Relaxed structures from a DFT study of P on Rh's site at the coherent twin boundary on (111) in Rh (Fm-3m)

They can include metastable forms and reference structures, such as a clean host or a free molecule. Learned potentials proposed many of the starting structures, and made any amorphous part.

A guest at one site (PRh191), relaxed in r2SCAN:
192
Lattice="8.0634 -4.6554 0 0 9.3109 0 0 0 35.1183" pbc="T T T"
Rh 4.031 -2.327 0
Rh 6.72 -2.328 0
Rh 2.688 0.001 0.001
Rh 5.378 -0.001 0.003
Rh 1.345 2.327 0.001
Rh 4.031 2.327 0.001
Rh 6.719 2.328 0
Rh 0 4.655 0
Rh 2.688 4.658 0.003
Rh 5.375 4.655 0
Rh 8.061 4.654 0.003
Rh 1.344 6.984 0
Rh 5.376 -3.104 2.194
Rh 1.344 -0.775 2.195
Rh 4.032 -0.775 2.195
Rh 6.722 -0.777 2.201
Rh 0.001 1.551 2.195
Rh 2.688 1.552 2.202
Rh 5.375 1.551 2.195
Rh 1.345 3.879 2.195
Rh 4.031 3.879 2.195
Rh 6.717 3.878 2.201
Rh 0 6.207 2.194
Rh 2.688 6.21 2.201
Rh 6.721 -3.877 4.393
Rh 5.372 -1.552 4.393
Rh 8.061 -1.55 4.388
Rh 1.345 0.777 4.397
Rh 4.03 0.777 4.397
Rh 6.718 0.779 4.393
Rh 2.688 3.102 4.397
Rh 5.378 3.105 4.388
Rh 1.342 5.429 4.393
Rh 4.034 5.429 4.393
Rh 0.003 7.759 4.393
Rh 2.688 7.756 4.388
Rh 6.721 -2.325 6.581
Rh 2.688 0.014 6.604
Rh 5.381 -0.003 6.574
Rh 8.062 -0.002 6.581
Rh 1.356 2.321 6.604
Rh 4.02 2.321 6.604
Rh 6.718 2.33 6.581
Rh 2.688 4.662 6.574
Rh 5.377 4.653 6.581
Rh 8.058 4.652 6.574
Rh 1.347 6.983 6.581
Rh 4.029 6.983 6.581
Rh 5.376 -3.104 8.777
Rh 6.724 -0.778 8.777
Rh 1.347 -0.749 8.777
Rh 4.028 -0.749 8.777
Rh 0.025 1.541 8.777
Rh 5.351 1.541 8.777
P 2.688 1.552 8.777
Rh 1.366 3.863 8.777
Rh 4.01 3.863 8.777
Rh 6.715 3.877 8.777
Rh 0 6.207 8.777
Rh 2.688 6.212 8.777
Rh 6.721 -2.325 10.974
Rh 2.688 0.014 10.951
Rh 5.381 -0.003 10.981
Rh 8.062 -0.002 10.974
Rh 1.356 2.321 10.951
Rh 4.02 2.321 10.951
Rh 6.718 2.33 10.974
Rh 2.688 4.662 10.981
Rh 5.377 4.653 10.974
Rh 8.058 4.652 10.981
Rh 1.347 6.983 10.974
Rh 4.029 6.983 10.974
Rh 6.721 -3.877 13.162
Rh 5.372 -1.552 13.162
Rh 8.061 -1.55 13.167
Rh 1.345 0.777 13.157
Rh 4.03 0.777 13.157
Rh 6.718 0.779 13.162
Rh 2.688 3.102 13.157
Rh 5.378 3.105 13.167
Rh 1.342 5.429 13.162
Rh 4.034 5.429 13.162
Rh 0.003 7.759 13.162
Rh 2.688 7.756 13.167
Rh 5.376 -3.104 15.36
Rh 1.344 -0.775 15.359
Rh 4.032 -0.775 15.359
Rh 6.722 -0.777 15.354
Rh 0.001 1.551 15.359
Rh 2.688 1.552 15.352
Rh 5.375 1.551 15.359
Rh 1.345 3.879 15.359
Rh 4.031 3.879 15.359
Rh 6.717 3.878 15.354
Rh 0 6.207 15.36
Rh 2.688 6.21 15.354
Rh 4.031 -2.327 17.555
Rh 6.72 -2.328 17.555
Rh 2.688 0.001 17.553
Rh 5.378 -0.001 17.551
Rh 1.345 2.327 17.553
Rh 4.031 2.327 17.553
Rh 6.719 2.328 17.555
Rh 0 4.655 17.555
Rh 2.688 4.658 17.551
Rh 5.375 4.655 17.555
Rh 8.061 4.654 17.551
Rh 1.344 6.984 17.555
Rh 6.719 -3.88 19.749
Rh 5.376 -1.552 19.749
Rh 6.72 0.776 19.749
Rh 1.344 5.431 19.749
Rh 4.032 5.431 19.749
Rh 0 7.759 19.749
Rh 2.688 -1.551 19.75
Rh 1.344 0.776 19.75
Rh 4.031 0.776 19.75
Rh 0 3.103 19.75
Rh 2.688 3.103 19.75
Rh 5.375 3.103 19.75
Rh 5.376 -3.104 21.947
Rh 1.344 -0.776 21.947
Rh 4.032 -0.776 21.947
Rh 6.719 -0.776 21.946
Rh 0 1.552 21.947
Rh 2.688 1.552 21.948
Rh 5.376 1.552 21.947
Rh 1.344 3.88 21.947
Rh 4.032 3.88 21.947
Rh 6.72 3.88 21.946
Rh 0 6.207 21.947
Rh 2.688 6.207 21.946
Rh 4.032 -2.328 24.135
Rh 6.72 -2.328 24.135
Rh -0.001 0 24.136
Rh 2.688 0 24.135
Rh 5.376 0 24.136
Rh 1.344 2.328 24.135
Rh 4.032 2.328 24.135
Rh 6.719 2.328 24.135
Rh 0 4.655 24.135
Rh 2.688 4.656 24.136
Rh 5.376 4.655 24.135
Rh 1.344 6.983 24.135
Rh 6.719 -3.879 26.336
Rh 2.688 -1.552 26.336
Rh 5.375 -1.552 26.336
Rh 1.344 0.776 26.336
Rh 4.031 0.776 26.336
Rh 6.72 0.776 26.336
Rh 0 3.104 26.336
Rh 2.688 3.103 26.336
Rh 5.375 3.104 26.336
Rh 1.344 5.431 26.336
Rh 4.032 5.431 26.336
Rh 0 7.759 26.336
Rh 4.032 -2.328 28.538
Rh 6.72 -2.328 28.538
Rh -0.001 0 28.537
Rh 2.688 0 28.538
Rh 5.376 0 28.537
Rh 1.344 2.328 28.538
Rh 4.032 2.328 28.538
Rh 6.719 2.328 28.538
Rh 0 4.655 28.538
Rh 2.688 4.656 28.537
Rh 5.376 4.655 28.538
Rh 1.344 6.983 28.538
Rh 5.376 -3.104 30.726
Rh 1.344 -0.776 30.726
Rh 4.032 -0.776 30.726
Rh 6.719 -0.776 30.727
Rh 0 1.552 30.726
Rh 2.688 1.552 30.725
Rh 5.376 1.552 30.726
Rh 1.344 3.88 30.726
Rh 4.032 3.88 30.726
Rh 6.72 3.88 30.727
Rh 0 6.207 30.726
Rh 2.688 6.207 30.727
Rh 6.719 -3.88 32.924
Rh 2.688 -1.551 32.923
Rh 5.376 -1.552 32.924
Rh 1.344 0.776 32.923
Rh 4.031 0.776 32.923
Rh 6.72 0.776 32.924
Rh 0 3.103 32.923
Rh 2.688 3.103 32.923
Rh 5.375 3.103 32.923
Rh 1.344 5.431 32.924
Rh 4.032 5.431 32.924
Rh 0 7.759 32.924

A guest at one site (PRh191), relaxed in r2SCAN:
192
Lattice="8.0634 -4.6554 0 0 9.3109 0 0 0 35.1183" pbc="T T T"
Rh 4.036 -2.33 0.007
Rh 0 0 -0.003
Rh 5.376 0 -0.003
Rh 4.027 2.325 0.007
Rh 0 4.661 0.007
Rh 2.688 4.655 -0.003
Rh 5.376 -3.104 2.192
Rh 1.342 -0.775 2.188
Rh 4.029 -0.772 2.194
Rh 6.718 -0.78 2.194
Rh 0 1.549 2.188
Rh 2.688 1.552 2.192
Rh 5.38 1.552 2.194
Rh 1.346 3.875 2.194
Rh 4.035 3.883 2.194
Rh 6.722 3.881 2.188
Rh 0 6.207 2.192
Rh 2.683 6.208 2.194
Rh 6.732 -3.887 4.388
Rh 2.688 -1.552 4.384
Rh 5.372 -1.552 4.393
Rh 1.332 0.769 4.388
Rh 4.033 0.78 4.393
Rh 6.722 0.773 4.393
Rh 0 3.103 4.384
Rh 2.692 3.103 4.393
Rh 5.376 3.104 4.384
Rh 1.341 5.428 4.393
Rh 4.03 5.435 4.393
Rh 0 7.773 4.388
Rh 6.734 -2.359 6.564
Rh 4.03 -2.327 6.576
Rh 2.654 0.003 6.564
Rh 5.376 0 6.578
Rh 1.329 2.297 6.564
Rh 4.033 2.329 6.576
Rh 6.739 2.356 6.564
Rh 0 4.654 6.576
Rh 2.688 4.655 6.578
Rh 5.41 4.658 6.564
Rh 1.324 7.011 6.564
P 0 0 6.843
Rh 5.366 -3.098 8.777
Rh 1.346 -0.777 8.758
Rh 4.03 -0.778 8.774
Rh 6.722 -0.777 8.774
Rh 0 1.554 8.758
Rh 2.697 1.557 8.777
Rh 5.375 1.554 8.774
Rh 1.341 3.879 8.774
Rh 4.034 3.878 8.774
Rh 6.718 3.878 8.758
Rh 0 6.197 8.777
Rh 2.688 6.21 8.774
Rh 4.029 -2.326 10.98
Rh 6.716 -2.33 10.977
Rh 0 0 10.981
Rh 2.687 0.004 10.977
Rh 5.376 0 10.975
Rh 1.347 2.325 10.977
Rh 4.035 2.329 10.98
Rh 6.723 2.326 10.977
Rh 0 4.652 10.98
Rh 2.688 4.655 10.975
Rh 5.376 4.659 10.977
Rh 1.34 6.982 10.977
Rh 6.719 -3.879 13.163
Rh 2.687 -1.551 13.163
Rh 5.376 -1.551 13.164
Rh 1.344 0.776 13.163
Rh 4.032 0.776 13.164
Rh 6.719 0.776 13.164
Rh 0 3.103 13.163
Rh 2.688 3.104 13.164
Rh 5.376 3.104 13.163
Rh 1.345 5.431 13.164
Rh 4.031 5.431 13.164
Rh 0 7.759 13.163
Rh 5.376 -3.104 15.36
Rh 1.344 -0.776 15.36
Rh 4.032 -0.776 15.359
Rh 6.72 -0.775 15.359
Rh 0 1.552 15.36
Rh 2.688 1.552 15.36
Rh 5.375 1.552 15.359
Rh 1.344 3.88 15.359
Rh 4.031 3.879 15.359
Rh 6.72 3.88 15.36
Rh 0 6.207 15.36
Rh 2.688 6.207 15.359
Rh 4.032 -2.328 17.556
Rh 6.72 -2.328 17.556
Rh 0 0 17.556
Rh 2.688 0 17.556
Rh 5.376 0 17.555
Rh 1.344 2.328 17.556
Rh 4.032 2.328 17.556
Rh 6.72 2.328 17.556
Rh 0 4.655 17.556
Rh 2.688 4.655 17.555
Rh 5.376 4.655 17.556
Rh 1.344 6.983 17.556
Rh 6.72 -3.88 19.752
Rh 2.688 -1.552 19.751
Rh 5.376 -1.552 19.751
Rh 1.344 0.776 19.752
Rh 4.032 0.776 19.751
Rh 6.719 0.776 19.751
Rh 0 3.103 19.751
Rh 2.688 3.104 19.751
Rh 5.376 3.104 19.751
Rh 1.344 5.431 19.751
Rh 4.032 5.431 19.751
Rh 0 7.759 19.752
Rh 5.376 -3.104 21.948
Rh 1.344 -0.776 21.948
Rh 4.032 -0.776 21.947
Rh 6.72 -0.776 21.947
Rh 0 1.552 21.948
Rh 2.688 1.552 21.948
Rh 5.376 1.552 21.947
Rh 1.344 3.88 21.947
Rh 4.032 3.879 21.947
Rh 6.719 3.879 21.948
Rh 0 6.207 21.948
Rh 2.688 6.207 21.947
Rh 4.032 -2.328 24.136
Rh 6.719 -2.328 24.135
Rh 0 0 24.135
Rh 2.688 0 24.135
Rh 5.376 0 24.135
Rh 1.344 2.328 24.135
Rh 4.032 2.328 24.136
Rh 6.72 2.328 24.135
Rh 0 4.655 24.136
Rh 2.688 4.655 24.135
Rh 5.376 4.656 24.135
Rh 1.344 6.983 24.135
Rh 6.719 -3.879 26.336
Rh 2.688 -1.552 26.335
Rh 5.376 -1.552 26.336
Rh 1.344 0.776 26.336
Rh 4.032 0.775 26.336
Rh 6.719 0.776 26.336
Rh 0 3.103 26.335
Rh 2.687 3.104 26.336
Rh 5.376 3.104 26.335
Rh 1.344 5.432 26.336
Rh 4.032 5.431 26.336
Rh 0 7.759 26.336
Rh 4.031 -2.327 28.538
Rh 6.719 -2.327 28.535
Rh 0 0 28.537
Rh 2.688 0 28.535
Rh 5.376 0 28.537
Rh 1.344 2.328 28.535
Rh 4.032 2.328 28.538
Rh 6.719 2.327 28.535
Rh 0 4.655 28.538
Rh 2.688 4.655 28.537
Rh 5.375 4.656 28.535
Rh 1.344 6.983 28.535
Rh 5.376 -3.104 30.724
Rh 1.344 -0.776 30.722
Rh 4.032 -0.776 30.725
Rh 6.72 -0.776 30.725
Rh 0 1.552 30.722
Rh 2.687 1.552 30.724
Rh 5.376 1.552 30.725
Rh 1.344 3.879 30.725
Rh 4.032 3.88 30.725
Rh 6.72 3.88 30.722
Rh 0 6.208 30.724
Rh 2.688 6.207 30.725
Rh 6.72 -3.88 32.92
Rh 2.689 -1.553 32.922
Rh 5.375 -1.552 32.92
Rh 1.344 0.776 32.92
Rh 4.032 0.777 32.92
Rh 6.72 0.775 32.92
Rh 0 3.105 32.922
Rh 2.689 3.103 32.92
Rh 5.374 3.103 32.922
Rh 1.343 5.431 32.92
Rh 4.032 5.432 32.92
Rh 0 7.76 32.92
Rh 6.72 -2.326 35.112
Rh 2.689 -0.001 35.112
Rh 1.343 2.329 35.112
Rh 6.718 2.327 35.112
Rh 5.375 4.654 35.112
Rh 1.345 6.983 35.112

A guest at one site (PRh191), relaxed in r2SCAN:
192
Lattice="8.0634 -4.6554 0 0 9.3109 0 0 0 35.1183" pbc="T T T"
Rh 6.72 -2.328 -0.002
Rh 5.373 0.004 -0.001
Rh 8.062 -0.004 -0.001
Rh 4.031 2.327 -0.002
Rh 6.724 2.328 -0.001
Rh 2.69 4.651 -0.001
Rh 5.378 4.659 -0.001
Rh 1.344 6.984 -0.002
Rh 4.027 6.984 -0.001
Rh 5.374 -3.099 2.197
Rh 1.344 -0.761 2.198
Rh 4.031 -0.776 2.189
Rh 6.715 -0.777 2.197
Rh 0.013 1.545 2.198
Rh 2.675 1.545 2.198
Rh 5.377 1.556 2.197
Rh 1.344 3.879 2.189
Rh 4.036 3.878 2.197
Rh 6.72 3.88 2.189
Rh 0.003 6.204 2.197
Rh 2.685 6.204 2.197
Rh 6.75 -3.877 4.381
Rh 5.373 -1.55 4.387
Rh 2.671 -1.527 4.381
Rh 4.002 0.778 4.381
Rh 6.72 0.776 4.389
Rh 0.013 3.076 4.381
Rh 2.675 3.076 4.381
Rh 5.378 3.105 4.387
Rh 1.344 5.429 4.387
Rh 4.032 5.431 4.389
Rh 0.017 7.784 4.381
P 1.344 0.776 4.579
Rh 4.035 -2.325 6.573
Rh 6.712 -2.323 6.573
Rh 0.01 0.006 6.559
Rh 2.678 0.006 6.559
Rh 5.375 -0.004 6.573
Rh 1.344 2.316 6.559
Rh 4.04 2.332 6.573
Rh 6.716 2.33 6.573
Rh 0.004 4.657 6.573
Rh 2.684 4.657 6.573
Rh 5.376 4.652 6.573
Rh 1.344 6.974 6.573
Rh 1.344 -0.775 8.775
Rh 4.035 -0.778 8.787
Rh 6.722 -0.776 8.773
Rh 5.374 1.549 8.773
Rh 0.001 1.551 8.775
Rh 2.687 1.551 8.775
Rh 8.062 1.555 8.773
Rh 1.344 3.883 8.787
Rh 4.029 3.879 8.773
Rh 6.717 3.878 8.787
Rh 2.689 6.21 8.773
Rh 5.377 6.205 8.773
Rh 4.033 -2.328 10.976
Rh 6.72 -2.328 10.976
Rh 0 0 10.975
Rh 2.688 0 10.975
Rh 5.376 -0.001 10.976
Rh 1.344 2.328 10.975
Rh 4.031 2.327 10.976
Rh 6.718 2.328 10.976
Rh 0.001 4.657 10.976
Rh 2.687 4.657 10.976
Rh 5.375 4.654 10.976
Rh 1.344 6.984 10.976
Rh 6.72 -3.879 13.164
Rh 2.687 -1.552 13.164
Rh 5.375 -1.552 13.164
Rh 1.344 0.776 13.163
Rh 4.031 0.776 13.164
Rh 6.72 0.776 13.159
Rh 0 3.103 13.164
Rh 2.688 3.103 13.164
Rh 5.376 3.104 13.164
Rh 1.344 5.431 13.164
Rh 4.032 5.431 13.159
Rh 0 7.759 13.164
Rh 5.376 -3.104 15.36
Rh 1.344 -0.776 15.36
Rh 4.032 -0.776 15.36
Rh 6.72 -0.776 15.36
Rh 0 1.552 15.36
Rh 2.688 1.552 15.36
Rh 5.375 1.552 15.36
Rh 1.344 3.88 15.36
Rh 4.031 3.879 15.36
Rh 6.719 3.879 15.36
Rh 0 6.208 15.36
Rh 2.688 6.208 15.36
Rh 4.032 -2.328 17.555
Rh 6.72 -2.328 17.556
Rh 0 0 17.556
Rh 2.688 0 17.556
Rh 5.376 0 17.555
Rh 1.344 2.328 17.556
Rh 4.031 2.328 17.556
Rh 6.719 2.328 17.555
Rh 0 4.656 17.555
Rh 2.688 4.656 17.555
Rh 5.375 4.655 17.555
Rh 1.344 6.983 17.556
Rh 6.72 -3.88 19.751
Rh 2.688 -1.552 19.751
Rh 5.375 -1.552 19.752
Rh 1.344 0.776 19.752
Rh 4.032 0.776 19.751
Rh 6.72 0.776 19.751
Rh 0 3.104 19.751
Rh 2.688 3.104 19.751
Rh 5.376 3.104 19.752
Rh 1.344 5.431 19.752
Rh 4.032 5.431 19.751
Rh 0 7.759 19.751
Rh 5.376 -3.104 21.948
Rh 1.344 -0.776 21.948
Rh 4.032 -0.776 21.948
Rh 6.72 -0.776 21.948
Rh 0 1.552 21.948
Rh 2.688 1.552 21.948
Rh 5.376 1.552 21.948
Rh 1.344 3.88 21.948
Rh 4.032 3.879 21.948
Rh 6.719 3.879 21.948
Rh 0 6.207 21.948
Rh 2.688 6.207 21.948
Rh 4.032 -2.328 24.136
Rh 6.719 -2.328 24.136
Rh 0 0 24.136
Rh 2.688 0 24.136
Rh 5.376 0 24.136
Rh 1.344 2.328 24.136
Rh 4.032 2.328 24.136
Rh 6.72 2.328 24.136
Rh 0 4.655 24.136
Rh 2.688 4.655 24.136
Rh 5.376 4.655 24.136
Rh 1.344 6.983 24.136
Rh 6.719 -3.879 26.336
Rh 2.688 -1.552 26.336
Rh 5.375 -1.552 26.338
Rh 1.344 0.776 26.337
Rh 4.032 0.776 26.336
Rh 6.72 0.776 26.336
Rh 0 3.104 26.336
Rh 2.688 3.104 26.336
Rh 5.376 3.104 26.338
Rh 1.344 5.431 26.338
Rh 4.032 5.431 26.336
Rh 0 7.759 26.336
Rh 4.032 -2.328 28.538
Rh 6.72 -2.328 28.537
Rh 0 0 28.535
Rh 2.688 0 28.535
Rh 5.376 0 28.538
Rh 1.344 2.327 28.535
Rh 4.031 2.328 28.537
Rh 6.719 2.328 28.538
Rh 0 4.656 28.538
Rh 2.688 4.656 28.538
Rh 5.376 4.655 28.538
Rh 1.344 6.983 28.537
Rh 5.376 -3.103 30.725
Rh 1.344 -0.775 30.724
Rh 4.033 -0.777 30.726
Rh 6.719 -0.776 30.725
Rh 0 1.552 30.724
Rh 2.687 1.552 30.724
Rh 5.375 1.553 30.725
Rh 1.344 3.881 30.726
Rh 4.032 3.879 30.725
Rh 6.718 3.879 30.726
Rh 0.001 6.207 30.725
Rh 2.687 6.207 30.725
Rh 2.689 -1.552 32.918
Rh 5.38 -1.554 32.93
Rh 1.344 0.776 32.921
Rh 4.033 0.775 32.918
Rh 6.72 0.776 32.921
Rh 0 3.105 32.918
Rh 2.687 3.105 32.918
Rh 5.372 3.101 32.93
Rh 8.062 3.103 32.918
Rh 1.344 5.436 32.93
Rh 4.032 5.431 32.921
Rh 6.719 5.43 32.918
Rh 0.002 0.001 35.113
Rh 2.686 0.001 35.113
Rh 1.344 2.325 35.113

A guest at one site (PRh191), relaxed in r2SCAN:
192
Lattice="8.0634 -4.6554 0 0 9.3109 0 0 0 35.1183" pbc="T T T"
Rh 6.719 -2.324 0.002
Rh 2.688 0.007 0.013
Rh 5.383 -0.004 0.001
Rh 8.06 -0.002 0.002
Rh 1.35 2.324 0.013
Rh 4.026 2.324 0.013
Rh 6.72 2.332 0.002
Rh 2.688 4.664 0.001
Rh 5.379 4.654 0.002
Rh 8.056 4.651 0.001
Rh 1.347 6.981 0.002
Rh 4.028 6.981 0.002
P 2.688 1.552 1.986
Rh 5.376 -3.104 2.194
Rh 6.722 -0.777 2.195
Rh 1.358 -0.747 2.202
Rh 4.018 -0.747 2.202
Rh 0.032 1.549 2.202
Rh 5.344 1.549 2.202
Rh 1.362 3.853 2.202
Rh 4.014 3.853 2.202
Rh 6.717 3.878 2.195
Rh 0 6.207 2.194
Rh 2.688 6.21 2.195
Rh 2.688 -1.551 4.393
Rh 5.38 -1.551 4.386
Rh 1.356 0.783 4.387
Rh 4.02 0.783 4.387
Rh 6.721 0.772 4.386
Rh 0.001 3.103 4.393
Rh 2.688 3.09 4.387
Rh 5.375 3.103 4.393
Rh 8.059 3.105 4.386
Rh 1.347 5.434 4.386
Rh 4.029 5.434 4.386
Rh 6.718 5.427 4.386
Rh 4.034 -2.324 6.576
Rh 6.722 -2.332 6.576
Rh -0.001 0 6.576
Rh 2.688 0.003 6.581
Rh 5.376 0 6.576
Rh 1.347 2.326 6.581
Rh 4.029 2.326 6.581
Rh 6.717 2.324 6.576
Rh 0.005 4.655 6.576
Rh 2.688 4.656 6.576
Rh 5.371 4.655 6.576
Rh 1.342 6.987 6.576
Rh 5.376 -3.104 8.778
Rh 1.344 -0.777 8.78
Rh 4.031 -0.777 8.78
Rh 6.714 -0.773 8.768
Rh -0.001 1.553 8.78
Rh 2.688 1.552 8.777
Rh 5.376 1.553 8.78
Rh 1.343 3.88 8.78
Rh 4.033 3.88 8.78
Rh 6.725 3.882 8.768
Rh 0 6.207 8.778
Rh 2.688 6.201 8.768
Rh 6.719 -2.326 10.977
Rh 0 0 10.977
Rh 2.688 -0.001 10.978
Rh 5.376 0 10.977
Rh 8.062 0 10.977
Rh 1.343 2.328 10.978
Rh 4.032 2.328 10.978
Rh 6.72 2.329 10.977
Rh 2.688 4.655 10.977
Rh 5.377 4.655 10.977
Rh 1.345 6.982 10.977
Rh 4.031 6.982 10.977
Rh 6.719 -3.88 13.165
Rh 2.688 -1.552 13.165
Rh 5.376 -1.552 13.165
Rh 1.344 0.776 13.165
Rh 4.032 0.776 13.165
Rh 6.72 0.776 13.165
Rh 0 3.104 13.165
Rh 2.688 3.104 13.165
Rh 5.376 3.104 13.165
Rh 1.344 5.431 13.165
Rh 4.032 5.431 13.165
Rh 0 7.759 13.165
Rh 5.376 -3.104 15.363
Rh 1.344 -0.776 15.362
Rh 4.031 -0.776 15.362
Rh 6.719 -0.776 15.36
Rh 0 1.552 15.362
Rh 2.688 1.552 15.361
Rh 5.375 1.552 15.362
Rh 1.344 3.879 15.362
Rh 4.032 3.879 15.362
Rh 6.72 3.88 15.36
Rh 0 6.207 15.363
Rh 2.688 6.207 15.36
Rh 4.032 -2.328 17.557
Rh 6.72 -2.328 17.557
Rh 0 0 17.557
Rh 2.688 0 17.557
Rh 5.376 0 17.557
Rh 1.344 2.328 17.557
Rh 4.032 2.328 17.557
Rh 6.72 2.328 17.557
Rh 0 4.655 17.557
Rh 2.688 4.656 17.557
Rh 5.376 4.655 17.557
Rh 1.344 6.983 17.557
Rh 6.72 -3.879 19.753
Rh 2.688 -1.552 19.753
Rh 5.375 -1.552 19.753
Rh 1.344 0.776 19.753
Rh 4.032 0.776 19.753
Rh 6.719 0.776 19.753
Rh 0 3.104 19.753
Rh 2.688 3.104 19.753
Rh 5.375 3.104 19.753
Rh 1.344 5.431 19.753
Rh 4.032 5.431 19.753
Rh 0 7.759 19.753
Rh 5.376 -3.104 21.95
Rh 1.344 -0.776 21.95
Rh 4.032 -0.776 21.95
Rh 6.719 -0.776 21.95
Rh 0 1.552 21.95
Rh 2.688 1.552 21.949
Rh 5.376 1.552 21.95
Rh 1.344 3.88 21.95
Rh 4.032 3.88 21.95
Rh 6.72 3.88 21.95
Rh 0 6.207 21.95
Rh 2.688 6.207 21.95
Rh 4.032 -2.327 24.137
Rh 6.72 -2.328 24.137
Rh 0 0 24.137
Rh 2.688 0 24.137
Rh 5.376 0 24.137
Rh 1.344 2.328 24.137
Rh 4.032 2.328 24.137
Rh 6.719 2.327 24.137
Rh 0 4.655 24.137
Rh 2.688 4.655 24.137
Rh 5.375 4.655 24.137
Rh 1.344 6.984 24.137
Rh 6.72 -3.88 26.338
Rh 2.688 -1.551 26.338
Rh 5.376 -1.552 26.338
Rh 1.344 0.776 26.338
Rh 4.031 0.776 26.338
Rh 6.719 0.776 26.338
Rh 0.001 3.103 26.338
Rh 2.688 3.103 26.338
Rh 5.375 3.103 26.338
Rh 1.344 5.431 26.338
Rh 4.032 5.431 26.338
Rh 0 7.759 26.338
Rh 4.031 -2.328 28.537
Rh 6.72 -2.327 28.537
Rh 2.688 0.001 28.539
Rh 5.378 -0.001 28.541
Rh 1.344 2.327 28.539
Rh 4.031 2.327 28.539
Rh 6.72 2.328 28.537
Rh 0 4.655 28.537
Rh 2.688 4.658 28.541
Rh 5.376 4.655 28.537
Rh 8.061 4.654 28.541
Rh 1.344 6.983 28.537
Rh 5.376 -3.104 30.725
Rh 1.343 -0.776 30.725
Rh 4.032 -0.776 30.725
Rh 6.72 -0.776 30.728
Rh 0 1.551 30.725
Rh 2.688 1.552 30.728
Rh 5.376 1.551 30.725
Rh 1.344 3.88 30.725
Rh 4.031 3.88 30.725
Rh 6.719 3.879 30.728
Rh 0 6.207 30.725
Rh 2.688 6.208 30.728
Rh 6.723 -3.876 32.925
Rh 5.371 -1.551 32.925
Rh 8.057 -1.548 32.912
Rh 1.346 0.777 32.922
Rh 4.03 0.777 32.922
Rh 6.716 0.779 32.925
Rh 2.688 3.102 32.922
Rh 5.382 3.107 32.912
Rh 1.342 5.427 32.925
Rh 4.033 5.427 32.925
Rh 0.005 7.76 32.925
Rh 2.688 7.752 32.912
